Relaxed structures: CdGaSbSe

In CdGaSbSe, one Sb atom in 13 was replaced by S or Te. All runs used one cell of 52 atoms, in which the atoms and the lattice relaxed.

CdGaSbSe (R3m), relaxed in SOGGA11 (VASP):
{"group": "R3m", "cell": {"a": 4.434, "c": 21.857}, "sites": [["Cd", "3a", 0, 0, 0.001], ["Ga", "3a", 0, 0, 0.495], ["Sb", "3a", 0, 0, 0.8688], ["Se", "3a", 0, 0, 0.3805]]}

S substituting for Sb in CdGaSbSe (R3m), 1 in 13, relaxed in r2SCAN (our DFT code):
{"group": "R3", "cell": {"a": 15.568, "c": 21.309}, "sites": [["Cd", "3a", 0, 0, 0.0052], ["Cd", "9b", 0.0208, 0.4344, 0.6645], ["Cd", "9b", 0.0509, 0.8707, 0.3334], ["Cd", "9b", 0.1035, 0.7466, 0.6668], ["Cd", "9b", 0.1791, 0.0519, 0.6676], ["Ga", "3a", 0, 0, 0.5042], ["Ga", "9b", 0.0251, 0.432, 0.1709], ["Ga", "9b", 0.0532, 0.8734, 0.8399], ["Ga", "9b", 0.1015, 0.7405, 0.1708], ["Ga", "9b", 0.1718, 0.0482, 0.1674], ["S", "3a", 0, 0, 0.1329], ["Sb", "9b", 0.0275, 0.4407, 0.7954], ["Sb", "9b", 0.0543, 0.8741, 0.4639], ["Sb", "9b", 0.1043, 0.7436, 0.7976], ["Sb", "9b", 0.1799, 0.0528, 0.7985], ["Se", "3a", 0, 0, 0.62], ["Se", "9b", 0.0263, 0.4339, 0.2867], ["Se", "9b", 0.0506, 0.8723, 0.9567], ["Se", "9b", 0.1022, 0.7425, 0.2865], ["Se", "9b", 0.1744, 0.0493, 0.2831]]}

S substituting for Sb in CdGaSbSe (R3m), 1 in 13, relaxed in PBEsol (our DFT code):
{"group": "R3", "cell": {"a": 15.486, "c": 21.143}, "sites": [["Cd", "3a", 0, 0, 0.0054], ["Cd", "9b", 0.0207, 0.4343, 0.664], ["Cd", "9b", 0.0508, 0.8707, 0.3329], ["Cd", "9b", 0.1036, 0.7467, 0.6665], ["Cd", "9b", 0.1791, 0.052, 0.6672], ["Ga", "3a", 0, 0, 0.5042], ["Ga", "9b", 0.0249, 0.4315, 0.1709], ["Ga", "9b", 0.0534, 0.8738, 0.8402], ["Ga", "9b", 0.1013, 0.7399, 0.1708], ["Ga", "9b", 0.1714, 0.0479, 0.167], ["S", "3a", 0, 0, 0.1322], ["Sb", "9b", 0.0274, 0.4411, 0.795], ["Sb", "9b", 0.0548, 0.8745, 0.4634], ["Sb", "9b", 0.1043, 0.7438, 0.7974], ["Sb", "9b", 0.1799, 0.0531, 0.7981], ["Se", "3a", 0, 0, 0.6208], ["Se", "9b", 0.0264, 0.4339, 0.2874], ["Se", "9b", 0.0506, 0.8722, 0.9576], ["Se", "9b", 0.1022, 0.7424, 0.2873], ["Se", "9b", 0.1743, 0.0492, 0.2837]]}

S substituting for Sb in CdGaSbSe (R3m), 1 in 13, relaxed in SOGGA11 (VASP):
{"group": "R3", "cell": {"a": 15.975, "c": 21.702}, "sites": [["Cd", "3a", 0, 0, 0.0065], ["Cd", "9b", 0.0224, 0.4347, 0.6597], ["Cd", "9b", 0.0511, 0.8703, 0.3329], ["Cd", "9b", 0.1029, 0.7465, 0.6665], ["Cd", "9b", 0.1795, 0.0526, 0.6669], ["Ga", "3a", 0, 0, 0.5049], ["Ga", "9b", 0.0245, 0.4312, 0.1711], ["Ga", "9b", 0.0543, 0.8745, 0.8411], ["Ga", "9b", 0.1019, 0.7417, 0.1704], ["Ga", "9b", 0.1737, 0.0479, 0.1687], ["S", "3a", 0, 0, 0.1353], ["Sb", "9b", 0.027, 0.4392, 0.7944], ["Sb", "9b", 0.0543, 0.8739, 0.4648], ["Sb", "9b", 0.1045, 0.745, 0.7991], ["Sb", "9b", 0.1798, 0.0533, 0.7997], ["Se", "3a", 0, 0, 0.6203], ["Se", "9b", 0.0271, 0.4349, 0.2862], ["Se", "9b", 0.0497, 0.8723, 0.9569], ["Se", "9b", 0.1023, 0.7427, 0.286], ["Se", "9b", 0.1748, 0.0492, 0.2836]]}

S substituting for Sb in CdGaSbSe (R3m), 1 in 13, relaxed in HSE06 (our DFT code):
{"group": "R3", "cell": {"a": 15.6, "c": 21.326}, "sites": [["Cd", "3a", 0, 0, 0.9955], ["Cd", "9b", 0.0237, 0.5869, 0.6667], ["Cd", "9b", 0.0519, 0.1791, 0.3327], ["Cd", "9b", 0.1011, 0.3546, 0.6688], ["Cd", "9b", 0.1802, 0.1292, 0.6668], ["Ga", "3a", 0, 0, 0.4958], ["Ga", "9b", 0.0276, 0.5927, 0.1625], ["Ga", "9b", 0.0482, 0.1718, 0.8324], ["Ga", "9b", 0.0988, 0.3584, 0.1624], ["Ga", "9b", 0.1798, 0.1267, 0.1603], ["S", "3a", 0, 0, 0.867], ["Sb", "9b", 0.0274, 0.5898, 0.5357], ["Sb", "9b", 0.0528, 0.1799, 0.2016], ["Sb", "9b", 0.1073, 0.3609, 0.5378], ["Sb", "9b", 0.1801, 0.126, 0.5361], ["Se", "3a", 0, 0, 0.3798], ["Se", "9b", 0.0263, 0.5908, 0.0467], ["Se", "9b", 0.0493, 0.1746, 0.7165], ["Se", "9b", 0.1007, 0.3596, 0.0466], ["Se", "9b", 0.1784, 0.1277, 0.0434]]}

Te substituting for Sb in CdGaSbSe (R3m), 1 in 13, relaxed in r2SCAN (our DFT code):
{"group": "R3", "cell": {"a": 15.616, "c": 21.451}, "sites": [["Cd", "3a", 0, 0, 0.0056], ["Cd", "9b", 0.0244, 0.5879, 0.6668], ["Cd", "9b", 0.0512, 0.1788, 0.3328], ["Cd", "9b", 0.1011, 0.3577, 0.6671], ["Cd", "9b", 0.1809, 0.1295, 0.6662], ["Ga", "3a", 0, 0, 0.4955], ["Ga", "9b", 0.027, 0.5909, 0.1616], ["Ga", "9b", 0.0531, 0.1867, 0.8283], ["Ga", "9b", 0.1024, 0.3588, 0.1622], ["Ga", "9b", 0.179, 0.1276, 0.162], ["Sb", "9b", 0.0248, 0.5906, 0.5366], ["Sb", "9b", 0.0515, 0.1796, 0.2026], ["Sb", "9b", 0.103, 0.3573, 0.537], ["Sb", "9b", 0.1794, 0.1276, 0.5362], ["Se", "3a", 0, 0, 0.3801], ["Se", "9b", 0.0263, 0.5902, 0.0465], ["Se", "9b", 0.0506, 0.1779, 0.7138], ["Se", "9b", 0.1021, 0.3596, 0.0468], ["Se", "9b", 0.1807, 0.1291, 0.046], ["Te", "3a", 0, 0, 0.87]]}

Te substituting for Sb in CdGaSbSe (R3m), 1 in 13, relaxed in PBEsol (our DFT code):
{"group": "R3", "cell": {"a": 15.528, "c": 21.288}, "sites": [["Cd", "3a", 0, 0, 0.9947], ["Cd", "9b", 0.0243, 0.4345, 0.6657], ["Cd", "9b", 0.0514, 0.8705, 0.3335], ["Cd", "9b", 0.1033, 0.7455, 0.6662], ["Cd", "9b", 0.1788, 0.0513, 0.6669], ["Ga", "3a", 0, 0, 0.5045], ["Ga", "9b", 0.0254, 0.4355, 0.1711], ["Ga", "9b", 0.0515, 0.8725, 0.8382], ["Ga", "9b", 0.1027, 0.7422, 0.1718], ["Ga", "9b", 0.1864, 0.053, 0.1716], ["Sb", "9b", 0.0239, 0.4366, 0.7958], ["Sb", "9b", 0.052, 0.8726, 0.4634], ["Sb", "9b", 0.1007, 0.7427, 0.7964], ["Sb", "9b", 0.1796, 0.0516, 0.7971], ["Se", "3a", 0, 0, 0.6206], ["Se", "9b", 0.0263, 0.4354, 0.2872], ["Se", "9b", 0.0515, 0.8709, 0.9547], ["Se", "9b", 0.1027, 0.743, 0.2876], ["Se", "9b", 0.1778, 0.0505, 0.2868], ["Te", "3a", 0, 0, 0.1298]]}

Te substituting for Sb in CdGaSbSe (R3m), 1 in 13, relaxed in SOGGA11 (VASP):
{"group": "R3", "cell": {"a": 16.078, "c": 21.816}, "sites": [["Cd", "3a", 0, 0, 0.9844], ["Cd", "9b", 0.0232, 0.4331, 0.6654], ["Cd", "9b", 0.0513, 0.8712, 0.3323], ["Cd", "9b", 0.1023, 0.7458, 0.6661], ["Cd", "9b", 0.1786, 0.0518, 0.6668], ["Ga", "3a", 0, 0, 0.5051], ["Ga", "9b", 0.0262, 0.4368, 0.1722], ["Ga", "9b", 0.0504, 0.8729, 0.839], ["Ga", "9b", 0.1038, 0.7426, 0.1718], ["Ga", "9b", 0.186, 0.0535, 0.1705], ["Sb", "9b", 0.0231, 0.4354, 0.7976], ["Sb", "9b", 0.0517, 0.8728, 0.4646], ["Sb", "9b", 0.0991, 0.7424, 0.7982], ["Sb", "9b", 0.1796, 0.0513, 0.7995], ["Se", "3a", 0, 0, 0.6203], ["Se", "9b", 0.0269, 0.436, 0.2872], ["Se", "9b", 0.0521, 0.8699, 0.954], ["Se", "9b", 0.1031, 0.7435, 0.2868], ["Se", "9b", 0.178, 0.0507, 0.2852], ["Te", "3a", 0, 0, 0.1295]]}

Te substituting for Sb in CdGaSbSe (R3m), 1 in 13, relaxed in HSE06 (our DFT code):
{"group": "R3", "cell": {"a": 15.648, "c": 21.462}, "sites": [["Cd", "3a", 0, 0, 0.0056], ["Cd", "9b", 0.0245, 0.588, 0.667], ["Cd", "9b", 0.0512, 0.1788, 0.333], ["Cd", "9b", 0.1013, 0.3579, 0.6673], ["Cd", "9b", 0.1809, 0.1295, 0.6664], ["Ga", "3a", 0, 0, 0.4955], ["Ga", "9b", 0.0269, 0.5909, 0.1616], ["Ga", "9b", 0.0531, 0.1867, 0.8282], ["Ga", "9b", 0.1024, 0.3588, 0.1622], ["Ga", "9b", 0.179, 0.1276, 0.162], ["Sb", "9b", 0.0249, 0.5907, 0.5365], ["Sb", "9b", 0.0515, 0.1796, 0.2026], ["Sb", "9b", 0.103, 0.3573, 0.537], ["Sb", "9b", 0.1794, 0.1276, 0.5361], ["Se", "3a", 0, 0, 0.38], ["Se", "9b", 0.0263, 0.5903, 0.0464], ["Se", "9b", 0.0506, 0.178, 0.7137], ["Se", "9b", 0.1021, 0.3595, 0.0467], ["Se", "9b", 0.1805, 0.129, 0.046], ["Te", "3a", 0, 0, 0.8697]]}
